Relaxed structures: P212121 BaGeO3(001) on Pnma LaFeO3(110)

2 cells of BaGeO3(001) on 1 of LaFeO3(110), with [010] along [001]; the film is strained by +4.3% and −2.9% in the plane and −0.1% along its normal. The learned potential PET-MAD placed the film on the substrate, for up to three pairs of terminations. DFT then relaxed up to 6 Å on each side of the interface, with the rest of the substrate held and the rest of the film rigid, and the same atoms of each slab alone.

The interface (12 Ba, 16 Fe, 12 Ge, 16 La and 84 O atoms), relaxed in r2SCAN+rVV10:
140
Lattice="5.5332 0 0 0 9.5853 0 0 0 50.4" pbc="T T F"
O 0.111 7.269 6.667
La 5.381 9.5 7.031
O 3.012 9.464 7.234
O 4.546 2.182 7.365
Fe 2.95 1.549 8.194
Fe 5.515 6.405 8.196
O 1.145 0.706 8.889
O 4.364 5.298 9.111
O 2.365 3.113 9.167
O 1.512 5.967 9.191
O 5.136 8.032 9.232
La 2.701 8.11 9.175
La 5.481 3.055 9.273
O 3.94 0.872 9.682
Fe 2.755 4.779 10.136
Fe 5.526 0.03 10.397
O 1.535 8.691 11.153
O 0.368 1.65 11.433
O 4.013 3.743 11.37
La 0 6.427 11.356
O 3.12 6.393 11.413
O 1.257 4.329 11.451
La 2.771 1.609 11.599
O 4.332 8.885 11.774
Fe 0 3.223 12.539
Fe 2.767 8.016 12.539
O 1.206 7.066 13.341
La 2.731 4.914 13.534
O 2.353 0.07 13.606
O 4.328 2.062 13.639
O 1.561 2.781 13.701
O 5.12 4.773 13.733
La 5.498 9.514 13.805
O 3.972 7.362 13.998
Fe 2.767 1.62 14.8
Fe 0 6.412 14.8
O 1.561 5.463 15.602
La 0.035 3.31 15.796
O 3.972 0.459 15.9
O 0.413 8.052 15.867
O 1.206 1.177 15.962
O 3.18 3.17 15.994
La 2.802 7.911 16.066
O 4.328 5.759 16.26
Fe 0 0.017 17.062
Fe 2.767 4.809 17.062
O 1.206 3.86 17.863
La 2.731 1.707 18.057
O 2.353 6.449 18.129
O 4.328 8.441 18.161
O 1.561 9.16 18.223
O 5.12 1.567 18.256
La 5.498 6.308 18.327
O 3.972 4.156 18.521
Fe 0.006 3.212 19.297
Fe 2.761 7.997 19.339
O 1.6 2.353 20.108
La 5.531 0.044 20.277
O 0.373 4.847 20.439
O 4.007 6.871 20.421
La 2.777 4.806 20.535
O 1.239 7.516 20.514
O 3.141 9.569 20.467
O 4.359 2.487 20.723
Fe 2.802 1.623 21.514
Fe 5.506 6.496 21.772
O 1.164 0.781 22.216
La 0.053 3.242 22.6
O 2.497 3.271 22.617
La 2.675 8.188 22.624
O 5.103 8.148 22.675
O 4.307 5.306 22.767
O 1.589 5.927 22.777
O 3.833 0.834 23.042
Fe 0.078 0.219 23.679
Fe 2.77 4.847 23.749
O 0.236 2.036 24.51
O 1.559 9.036 24.588
La 2.656 1.679 24.973
O 2.483 4.003 25.3
O 4.291 0.96 26.631
O 4.34 6.085 26.631
Ba 0.322 3.673 26.95
Ba 0.422 8.189 26.96
O 1.61 1.279 27.374
Ge 3.18 5.644 27.796
O 1.489 5.954 27.768
Ge 3.169 0.772 27.925
O 3.263 3.851 28.139
O 3.007 8.613 28.275
O 3.608 1.455 29.51
O 3.693 6.199 29.475
Ge 3.768 3.266 29.754
Ge 3.735 7.971 29.797
O 5.408 8.388 29.809
O 5.473 3.495 29.86
Ba 0.99 1.062 30.581
Ba 1.028 5.847 30.551
O 2.714 3.61 31.063
O 2.69 8.311 31.118
O 5.468 1.263 32.937
O 5.468 6.056 32.937
Ba 3.801 3.704 33.443
Ba 3.801 8.497 33.443
O 2.686 1.213 34.1
O 2.686 6.005 34.1
Ge 1.007 1.56 34.243
Ge 1.007 6.353 34.243
O 0.927 3.351 34.558
O 0.927 8.144 34.558
O 0.468 0.961 35.862
O 0.468 5.753 35.862
Ge 0.4 3.963 36.177
Ge 0.4 8.756 36.177
O 4.242 3.682 36.321
O 4.242 8.475 36.321
Ba 3.133 1.343 36.971
Ba 3.133 6.136 36.971
O 1.462 3.586 37.471
O 1.462 8.379 37.471
O 4.217 1.193 39.34
O 4.217 5.985 39.34
Ba 0.363 3.453 39.854
Ba 0.363 8.245 39.854
Ge 3.172 0.824 40.649
O 1.47 1.136 40.587
Ge 3.172 5.616 40.649
O 1.47 5.929 40.587
O 3.264 3.827 40.904
O 3.264 8.62 40.904
O 3.717 1.435 42.256
O 3.717 6.227 42.256
Ge 3.714 3.243 42.58
Ge 3.714 8.036 42.58
O 5.398 3.557 42.732
O 5.398 8.35 42.732
Ba 1.041 1.055 43.298
Ba 1.041 5.848 43.298
O 2.501 3.561 43.727
O 2.501 8.353 43.727

The strained slab of P212121 BaGeO3(001) alone (12 Ba, 12 Ge and 36 O atoms), relaxed in r2SCAN+rVV10:
60
Lattice="5.5332 0 0 0 9.5853 0 0 0 30.24" pbc="T T F"
O 4.397 1.156 6.584
O 4.397 5.95 6.585
Ba 0.361 3.451 7.039
Ba 0.361 8.243 7.038
O 1.517 1.15 7.617
O 1.516 5.942 7.617
Ge 3.205 0.839 7.751
Ge 3.204 5.631 7.751
O 3.209 3.822 8.075
O 3.209 8.614 8.075
O 3.668 1.421 9.419
O 3.667 6.213 9.42
Ge 3.759 3.209 9.679
O 5.46 3.524 9.739
Ge 3.759 8.002 9.679
O 5.46 8.316 9.739
Ba 1.036 1.04 10.476
Ba 1.035 5.833 10.476
O 2.713 3.578 10.987
O 2.713 8.372 10.987
O 5.466 1.252 12.85
O 5.466 6.045 12.85
Ba 3.799 3.693 13.356
Ba 3.799 8.485 13.356
O 2.684 1.201 14.013
O 2.684 5.994 14.013
Ge 1.005 1.548 14.156
Ge 1.005 6.341 14.156
O 0.925 3.34 14.471
O 0.925 8.132 14.471
O 0.466 0.949 15.776
O 0.466 5.742 15.776
Ge 0.397 3.951 16.09
Ge 0.397 8.744 16.09
O 4.24 3.671 16.234
O 4.24 8.464 16.234
Ba 3.131 1.331 16.885
Ba 3.131 6.124 16.885
O 1.46 3.575 17.385
O 1.46 8.367 17.385
O 4.214 1.181 19.253
O 4.214 5.974 19.253
Ba 0.361 3.441 19.767
Ba 0.361 8.234 19.767
O 1.467 1.124 20.5
O 1.467 5.917 20.5
Ge 3.17 0.812 20.563
Ge 3.17 5.605 20.563
O 3.262 3.816 20.817
O 3.262 8.608 20.817
O 3.715 1.423 22.169
O 3.715 6.216 22.169
Ge 3.711 3.232 22.493
Ge 3.711 8.025 22.493
O 5.396 3.546 22.645
O 5.396 8.338 22.645
Ba 1.038 1.044 23.212
Ba 1.038 5.837 23.212
O 2.499 3.549 23.64
O 2.499 8.342 23.64

The interface (12 Ba, 16 Fe, 12 Ge, 16 La and 84 O atoms), relaxed in r2SCAN+rVV10:
140
Lattice="5.5332 0 0 0 9.5853 0 0 0 50.4" pbc="T T F"
O 0.411 5.012 6.718
La 2.684 4.854 6.822
O 3.779 2.692 6.867
O 3.648 6.922 6.92
Fe 5.276 6.367 7.773
Fe 2.76 1.721 7.981
O 1.377 0.604 8.382
La 5.369 3.13 8.847
La 2.789 8.087 8.798
O 2.19 3.289 8.907
O 4.27 5.21 8.949
O 1.572 6.026 8.921
O 5.236 7.93 8.925
O 4.043 0.959 9.146
Fe 0.058 0.035 9.897
Fe 2.694 4.833 10.035
O 1.525 8.719 10.827
O 0.394 1.682 10.978
La 0.035 6.523 10.983
O 3.94 3.666 11.096
O 1.192 4.404 11.198
O 3.139 6.413 11.157
La 2.799 1.53 11.274
O 4.295 8.959 11.363
Fe 0 3.223 12.21
Fe 2.767 8.016 12.21
O 1.206 7.066 13.012
La 2.731 4.914 13.206
O 2.353 0.07 13.277
O 4.328 2.062 13.31
O 1.561 2.781 13.372
O 5.12 4.773 13.404
La 5.498 9.514 13.476
O 3.972 7.362 13.67
Fe 2.767 1.62 14.472
Fe 0 6.412 14.472
O 1.561 5.463 15.273
La 0.035 3.31 15.467
O 0.413 8.052 15.539
O 3.972 0.459 15.571
O 1.206 1.177 15.633
O 3.18 3.17 15.666
La 2.802 7.911 15.737
O 4.328 5.759 15.931
Fe 0 0.017 16.733
Fe 2.767 4.809 16.733
O 1.206 3.86 17.535
La 2.731 1.707 17.728
O 2.353 6.449 17.8
O 4.328 8.441 17.832
O 5.12 1.567 17.927
O 1.561 9.16 17.894
La 5.498 6.308 17.999
O 3.972 4.156 18.192
Fe 0.005 3.195 18.991
Fe 2.753 8.001 19.026
O 1.571 2.249 19.817
La 0.028 0.119 19.949
O 0.377 4.83 20.039
O 3.925 6.798 20.069
O 1.137 7.575 20.113
La 2.785 4.668 20.216
O 3.174 9.53 20.263
O 4.353 2.501 20.44
Fe 5.454 6.386 21.185
Fe 2.848 1.61 21.363
O 1.229 0.687 22.095
O 2.416 3.315 22.241
O 1.532 5.997 22.224
O 5.001 7.982 22.34
O 4.359 5.141 22.365
La 2.621 8.105 22.38
La 0.051 3.111 22.497
O 4.079 1.038 22.854
Fe 5.505 9.554 23.314
Fe 2.583 4.946 23.414
O 1.039 4.311 24.377
La 5.47 6.434 24.411
O 3.124 6.481 24.355
O 1.07 8.597 24.407
O 0.135 1.643 26.521
O 0.051 6.483 26.691
Ba 1.687 3.851 26.994
Ba 1.774 8.812 26.992
O 2.851 1.625 27.658
Ge 4.542 1.313 27.753
O 2.76 6.419 27.767
Ge 4.434 6.105 27.916
O 4.555 4.312 28.118
O 4.575 9.096 28.083
O 5.041 1.898 29.403
O 4.99 6.723 29.507
Ge 5.102 3.676 29.725
Ge 5.099 8.531 29.717
O 1.254 4.016 29.825
O 1.259 8.822 29.819
Ba 2.369 1.546 30.527
Ba 2.309 6.343 30.538
O 4.021 4.022 31.01
O 4.031 8.909 31.005
O 1.204 1.759 32.89
O 1.204 6.551 32.89
Ba 5.07 4.199 33.396
Ba 5.07 8.992 33.396
O 3.955 1.708 34.053
O 3.955 6.501 34.053
Ge 2.276 2.055 34.196
Ge 2.276 6.848 34.196
O 2.196 3.847 34.511
O 2.196 8.639 34.511
O 1.737 1.456 35.816
O 1.737 6.249 35.816
Ge 1.669 4.458 36.13
Ge 1.669 9.251 36.13
O 5.511 4.178 36.274
O 5.511 8.97 36.274
Ba 4.402 1.838 36.925
Ba 4.402 6.631 36.925
O 2.731 4.082 37.425
O 2.731 8.874 37.425
O 5.486 1.688 39.293
O 5.486 6.481 39.293
Ba 1.632 3.948 39.807
Ba 1.632 8.741 39.807
O 2.739 1.631 40.54
O 2.739 6.424 40.54
Ge 4.441 1.319 40.603
Ge 4.441 6.112 40.603
O 4.533 4.323 40.857
O 4.533 9.115 40.857
O 4.986 1.93 42.209
O 4.986 6.723 42.209
Ge 4.983 3.739 42.533
Ge 4.983 8.531 42.533
O 1.133 4.053 42.685
O 1.133 8.845 42.685
Ba 2.309 1.551 43.252
Ba 2.309 6.343 43.252
O 3.77 4.056 43.68
O 3.77 8.849 43.68

The interface (12 Ba, 16 Fe, 12 Ge, 16 La and 84 O atoms), relaxed in r2SCAN+rVV10:
140
Lattice="5.5332 0 0 0 9.5853 0 0 0 50.4" pbc="T T F"
O 5.285 5.746 6.656
La 3.23 5.103 6.928
O 3.803 2.833 7.29
O 2.238 7.223 7.322
Fe 0.538 6.742 7.929
Fe 2.805 1.77 8.358
O 1.461 0.587 8.74
O 4.012 5.287 9.109
O 5.323 7.962 9.151
La 5.392 3.29 9.341
O 1.213 5.622 9.302
La 2.942 8.13 9.29
O 4.103 0.93 9.454
O 2.202 3.078 9.534
Fe 0.156 0.099 10.16
Fe 2.648 4.796 10.32
O 1.522 8.723 11.155
O 0.378 1.684 11.343
La 0.009 6.507 11.303
O 4.024 3.74 11.423
O 3.087 6.439 11.412
La 2.825 1.569 11.602
O 1.229 4.407 11.621
O 4.292 8.917 11.672
Fe 0 3.223 12.558
Fe 2.767 8.016 12.558
O 1.206 7.066 13.36
O 2.353 0.07 13.625
La 2.731 4.914 13.554
O 4.328 2.062 13.658
O 1.561 2.781 13.72
O 5.12 4.773 13.752
La 5.498 9.514 13.824
O 3.972 7.362 14.018
Fe 2.767 1.62 14.819
Fe 0 6.412 14.819
O 1.561 5.463 15.621
La 0.035 3.31 15.815
O 3.972 0.459 15.919
O 0.413 8.052 15.887
O 1.206 1.177 15.981
O 3.18 3.17 16.014
La 2.802 7.911 16.085
O 4.328 5.759 16.279
Fe 0 0.017 17.081
Fe 2.767 4.809 17.081
O 1.206 3.86 17.883
La 2.731 1.707 18.076
O 2.353 6.449 18.148
O 4.328 8.441 18.18
O 1.561 9.16 18.242
O 5.12 1.567 18.275
La 5.498 6.308 18.346
O 3.972 4.156 18.54
Fe 0.004 3.195 19.355
Fe 2.787 8.029 19.361
O 1.562 2.267 20.174
La 0.017 0.105 20.329
O 4.029 6.862 20.304
O 0.395 4.849 20.382
La 2.751 4.713 20.497
O 3.172 0.003 20.577
O 1.28 7.511 20.564
O 4.327 2.555 20.844
Fe 5.486 6.428 21.55
Fe 2.785 1.659 21.764
O 4.151 5.306 22.37
O 1.201 0.709 22.454
O 5.036 8.051 22.58
O 2.313 3.348 22.711
La 2.609 8.098 22.68
La 5.455 3.219 22.843
O 1.269 5.796 22.945
O 4.009 1.013 23.21
Fe 2.923 4.986 23.739
Fe 5.473 9.567 23.653
O 3.185 6.815 24.524
O 4.322 4.157 24.731
La 5.456 6.451 24.917
O 0.889 8.602 24.859
O 1.222 1.525 26.614
O 1.407 5.822 26.735
Ba 2.759 8.495 26.851
Ba 2.976 3.481 26.976
O 4.23 6.263 27.279
O 3.961 1.183 27.733
Ge 0.139 0.995 27.809
Ge 0.176 5.694 27.942
O 0.31 8.782 28.102
O 5.434 3.973 28.333
O 0.617 1.542 29.488
O 0.563 6.386 29.536
Ge 0.747 8.195 29.748
Ge 0.675 3.313 29.821
O 2.35 3.719 29.814
O 2.454 8.394 29.873
Ba 3.509 1.156 30.551
Ba 3.488 5.969 30.588
O 5.225 8.569 31.047
O 5.173 3.639 31.151
O 2.441 1.379 32.944
O 2.441 6.171 32.944
Ba 0.774 3.819 33.45
Ba 0.774 8.612 33.45
O 5.193 1.328 34.107
O 5.193 6.12 34.107
Ge 3.513 1.675 34.25
Ge 3.513 6.468 34.25
O 3.433 3.466 34.565
O 3.433 8.259 34.565
O 2.975 1.076 35.869
O 2.975 5.869 35.869
Ge 2.906 4.078 36.184
Ge 2.906 8.871 36.184
O 1.215 3.798 36.328
O 1.215 8.59 36.328
Ba 0.106 1.458 36.978
Ba 0.106 6.251 36.978
O 3.969 3.702 37.478
O 3.969 8.494 37.478
O 1.19 1.308 39.347
O 1.19 6.101 39.347
Ba 2.869 3.568 39.861
Ba 2.869 8.361 39.861
O 3.976 1.251 40.594
O 3.976 6.044 40.594
Ge 0.145 0.939 40.657
Ge 0.145 5.732 40.657
O 0.237 3.942 40.911
O 0.237 8.735 40.911
O 0.69 1.55 42.263
O 0.69 6.343 42.263
Ge 0.687 3.359 42.587
Ge 0.687 8.151 42.587
O 2.371 3.672 42.739
O 2.371 8.465 42.739
Ba 3.547 1.171 43.305
Ba 3.547 5.963 43.305
O 5.008 3.676 43.734
O 5.008 8.469 43.734
